Relaxed structures from a DFT study of Sc at the coincidence interface of Al(111) with Ti-terminated TiN(111)

They can include metastable forms and reference structures, such as a clean host or a free molecule. Learned potentials proposed many of the starting structures, and made any amorphous part.

A slab (Al77N36ScTi48, net moment 7.3 μB), relaxed in r2SCAN with the first 37 atoms held:
162
Lattice="9.8873 2.4465 0 -7.0623 7.3394 0 0 0 34.39" pbc="T T F"
N 0.51 1.651 12.613
N 8.289 2.085 12.632
N -2.309 2.472 12.582
N 5.453 2.889 12.619
N 2.589 3.69 12.619
N -0.232 4.516 12.582
N -3.04 5.293 12.582
N 4.727 5.708 12.613
N -5.85 6.095 12.632
N 1.868 6.548 12.632
N -0.93 7.368 12.613
N -3.735 8.148 12.619
Ti 4.965 1.277 13.782
Ti 2.176 2.038 13.782
Ti -0.648 2.907 13.762
Ti 7.121 3.331 13.797
Ti -3.494 3.637 13.762
Ti 4.229 4.073 13.782
Ti 1.372 4.914 13.797
Ti -1.438 5.737 13.762
Ti -4.186 6.482 13.797
Ti 3.514 6.868 13.76
Ti -6.95 7.361 13.76
Ti 0.68 7.838 13.76
Al 3.79 2.463 16.039
Al 6.525 2.105 16.068
Al -1.913 2.465 16.087
Al 0.879 2.618 16.066
Al -0.423 4.862 16.087
Al 5.38 4.905 16.066
Al -3.244 4.954 16.087
Al 2.732 5.011 16.068
Al -1.952 7.204 16.066
Al -4.95 7.612 16.068
Al 9.144 2.447 16.217
Al 1.126 7.108 16.217
Al 3.923 7.62 16.217
Ti 0.024 0.018 6.502
Ti 4.966 1.243 6.5
Ti 2.143 2.056 6.5
Ti -0.682 2.872 6.501
Ti 7.084 3.28 6.501
Ti -3.509 3.687 6.501
Ti 4.259 4.095 6.5
Ti 1.436 4.91 6.502
Ti -1.39 5.728 6.501
Ti -4.214 6.543 6.502
Ti 3.553 6.948 6.503
Ti 0.728 7.766 6.502
N 1.673 0.423 7.646
N -1.152 1.24 7.643
N 6.616 1.651 7.645
N 3.79 2.464 7.647
N 0.965 3.279 7.645
N -1.86 4.095 7.642
N 5.908 4.502 7.645
N -4.687 4.908 7.643
N 3.081 5.317 7.646
N 0.258 6.135 7.643
N -2.567 6.949 7.644
N 2.377 8.172 7.644
Ti 3.319 0.832 8.865
Ti 0.497 1.647 8.862
Ti 8.265 2.057 8.864
Ti -2.329 2.462 8.861
Ti 5.438 2.871 8.865
Ti 2.612 3.687 8.865
Ti -0.212 4.505 8.861
Ti -3.04 5.317 8.86
Ti 4.729 5.723 8.863
Ti -5.863 6.13 8.864
Ti 1.904 6.543 8.864
Ti -0.92 7.36 8.862
N 0.029 0.014 10.134
N 4.968 1.244 10.135
N 2.145 2.052 10.135
N -0.679 2.871 10.124
N 7.089 3.282 10.13
N -3.511 3.683 10.124
N 4.256 4.093 10.135
N 1.431 4.912 10.131
N -1.392 5.729 10.124
N -4.214 6.536 10.131
N 3.549 6.945 10.134
N 0.729 7.77 10.134
Ti -1.145 1.236 11.402
Ti 6.62 1.66 11.4
Ti 3.79 2.463 11.402
Ti 0.968 3.274 11.398
Ti -1.861 4.094 11.385
Ti 5.904 4.5 11.397
Ti -4.692 4.904 11.402
Ti 3.07 5.315 11.4
Ti 0.258 6.141 11.403
Ti -2.565 6.952 11.397
Ti -5.384 7.753 11.4
Ti 2.377 8.171 11.407
Al 5.18 1.64 18.42
Al -0.466 1.65 18.423
Al 2.372 1.675 18.419
Al -1.862 4.102 18.41
Al 0.993 4.099 18.404
Al 3.808 4.095 18.422
Al 6.598 4.08 18.408
Al -0.446 6.534 18.42
Al -3.292 6.567 18.404
Al 5.207 6.569 18.426
Al 2.422 6.541 18.483
Al -6.116 6.596 18.477
Al 0.924 8.958 18.483
Al 0.951 0.86 20.75
Al -0.456 3.293 20.707
Al 2.37 3.292 20.732
Al 5.183 3.293 20.732
Al 7.999 3.295 20.727
Al -1.884 5.744 20.709
Al 0.947 5.735 20.727
Al 3.79 5.735 20.743
Al 6.604 5.739 20.705
Al -4.689 5.751 20.724
Al -3.294 8.194 20.741
Al -0.488 8.181 20.748
Al 2.361 8.189 20.756
Al -1.885 2.498 23.04
Al 0.945 2.49 23.047
Al 9.404 2.498 23.037
Al -0.475 4.931 23.032
Al 2.356 4.938 23.03
Al 5.184 4.947 23.042
Al -3.298 4.954 23.046
Al 0.923 7.378 23.029
Al 3.762 7.396 23.029
Al 3.763 2.494 23.064
Al 6.573 2.492 23.05
Al -4.714 7.391 23.064
Al -1.895 7.386 23.061
Al -0.483 1.687 25.345
Al -1.888 4.138 25.344
Al 0.944 4.117 25.329
Al 3.769 4.147 25.337
Al 6.583 4.144 25.345
Al -6.148 6.584 25.338
Al -0.479 6.565 25.343
Al 2.345 6.579 25.298
Al 5.184 6.603 25.327
Al 0.906 9.021 25.327
Al 2.343 1.679 25.384
Al 5.156 1.688 25.381
Al -3.305 6.588 25.384
Al 0.961 5.746 27.628
Al 3.748 5.807 27.625
Al 2.304 8.197 27.631
Al 0.884 0.854 27.694
Al 8.033 3.334 27.661
Al -0.518 3.352 27.658
Al 2.327 3.363 27.678
Al 5.164 3.374 27.696
Al -4.758 5.737 27.691
Al -1.854 5.741 27.702
Al 6.569 5.726 27.662
Al -0.44 8.209 27.688
Sc -3.307 8.215 27.864

A slab (Al77N36ScTi48, net moment 6 μB), relaxed in r2SCAN with the first 37 atoms held:
162
Lattice="9.8873 2.4465 0 -7.0623 7.3394 0 0 0 34.39" pbc="T T F"
N 0.51 1.651 12.613
N 8.289 2.085 12.632
N -2.309 2.472 12.582
N 5.453 2.889 12.619
N 2.589 3.69 12.619
N -0.232 4.516 12.582
N -3.04 5.293 12.582
N 4.727 5.708 12.613
N -5.85 6.095 12.632
N 1.868 6.548 12.632
N -0.93 7.368 12.613
N -3.735 8.148 12.619
Ti 4.965 1.277 13.782
Ti 2.176 2.038 13.782
Ti -0.648 2.907 13.762
Ti 7.121 3.331 13.797
Ti -3.494 3.637 13.762
Ti 4.229 4.073 13.782
Ti 1.372 4.914 13.797
Ti -1.438 5.737 13.762
Ti -4.186 6.482 13.797
Ti 3.514 6.868 13.76
Ti -6.95 7.361 13.76
Ti 0.68 7.838 13.76
Al 3.79 2.463 16.039
Al 6.525 2.105 16.068
Al -1.913 2.465 16.087
Al 0.879 2.618 16.066
Al -0.423 4.862 16.087
Al 5.38 4.905 16.066
Al -3.244 4.954 16.087
Al 2.732 5.011 16.068
Al -1.952 7.204 16.066
Al -4.95 7.612 16.068
Al 9.144 2.447 16.217
Al 1.126 7.108 16.217
Al 3.923 7.62 16.217
Sc 5.24 2.18 4.255
Ti 0.019 0.026 6.487
Ti 2.182 2.065 6.485
Ti -0.684 2.863 6.486
Ti 7.063 3.263 6.52
Ti -3.517 3.662 6.483
Ti 4.268 4.069 6.519
Ti 1.444 4.913 6.487
Ti -1.397 5.741 6.486
Ti -4.2 6.551 6.486
Ti 3.55 6.941 6.488
Ti 0.701 7.794 6.487
Ti 4.969 1.252 6.584
N 1.673 0.424 7.628
N -1.143 1.242 7.637
N 0.968 3.279 7.624
N -1.861 4.094 7.621
N -4.686 4.908 7.622
N 3.075 5.324 7.639
N 0.258 6.137 7.626
N 2.375 8.173 7.624
N 6.629 1.655 7.693
N 3.781 2.475 7.694
N 5.907 4.501 7.655
N -2.574 6.925 7.66
Ti -0.213 4.506 8.843
Ti -5.862 6.13 8.846
Ti 3.31 0.823 8.876
Ti 0.503 1.65 8.851
Ti 8.28 2.062 8.867
Ti -2.322 2.461 8.856
Ti 5.44 2.877 8.901
Ti 2.603 3.699 8.868
Ti -3.044 5.305 8.855
Ti 4.723 5.726 8.859
Ti 1.901 6.548 8.853
Ti -0.917 7.347 8.873
N 0.035 0.016 10.131
N 4.967 1.241 10.146
N 2.145 2.055 10.135
N -0.675 2.872 10.119
N 7.096 3.284 10.137
N -3.512 3.678 10.122
N 4.251 4.098 10.141
N 1.426 4.916 10.128
N -1.393 5.723 10.123
N -4.215 6.529 10.129
N 3.547 6.947 10.129
N 0.73 7.772 10.134
Ti -1.145 1.237 11.401
Ti 6.622 1.659 11.404
Ti 3.788 2.463 11.405
Ti 0.967 3.274 11.395
Ti -1.86 4.094 11.381
Ti 5.905 4.502 11.399
Ti -4.693 4.904 11.399
Ti 3.07 5.316 11.399
Ti 0.259 6.139 11.4
Ti -2.565 6.952 11.399
Ti -5.385 7.751 11.398
Ti 2.378 8.17 11.404
Al -0.464 1.649 18.426
Al 5.185 1.634 18.418
Al 2.376 1.672 18.416
Al -1.859 4.095 18.412
Al 0.998 4.096 18.402
Al 3.814 4.091 18.42
Al 6.601 4.071 18.409
Al -0.437 6.525 18.423
Al -3.287 6.564 18.404
Al 5.214 6.559 18.426
Al 2.43 6.534 18.479
Al -6.112 6.59 18.48
Al 0.932 8.953 18.482
Al 0.962 0.854 20.743
Al -0.448 3.287 20.702
Al 2.38 3.286 20.735
Al 5.194 3.285 20.734
Al 8.01 3.288 20.724
Al -4.675 5.742 20.724
Al -1.866 5.732 20.702
Al 0.963 5.72 20.725
Al 3.802 5.726 20.747
Al 6.614 5.729 20.703
Al -3.278 8.187 20.733
Al -0.467 8.17 20.742
Al 2.377 8.179 20.751
Al -1.873 2.485 23.02
Al 0.947 2.49 23.045
Al 6.595 2.477 23.047
Al 9.422 2.494 23.035
Al -3.282 4.93 23.023
Al -0.458 4.921 23.017
Al 2.376 4.926 23.047
Al 5.198 4.932 23.046
Al -4.701 7.388 23.049
Al -1.874 7.367 23.042
Al 0.954 7.361 23.032
Al 3.791 7.381 23.037
Al 3.777 2.484 23.067
Al -0.527 1.676 25.346
Al -1.871 4.116 25.343
Al 0.974 4.114 25.325
Al 6.59 4.104 25.334
Al -0.429 6.502 25.333
Al -6.154 6.633 25.328
Al -3.297 6.584 25.332
Al 2.435 6.566 25.322
Al 0.914 8.949 25.32
Al 5.174 1.623 25.372
Al 2.335 1.71 25.369
Al 3.829 4.126 25.375
Al 5.223 6.63 25.362
Al 0.757 1.372 27.714
Al -2.079 2.451 27.662
Al 5.452 3.066 27.697
Al 2.423 3.587 27.682
Al -0.306 4.756 27.658
Al -3.115 5.141 27.672
Al 4.44 5.612 27.744
Al -0.802 7.686 27.727
Al -3.541 8.098 27.683
Al 8.429 2.142 27.894
Al 1.797 6.61 27.914
Al 4.1 8.386 27.876
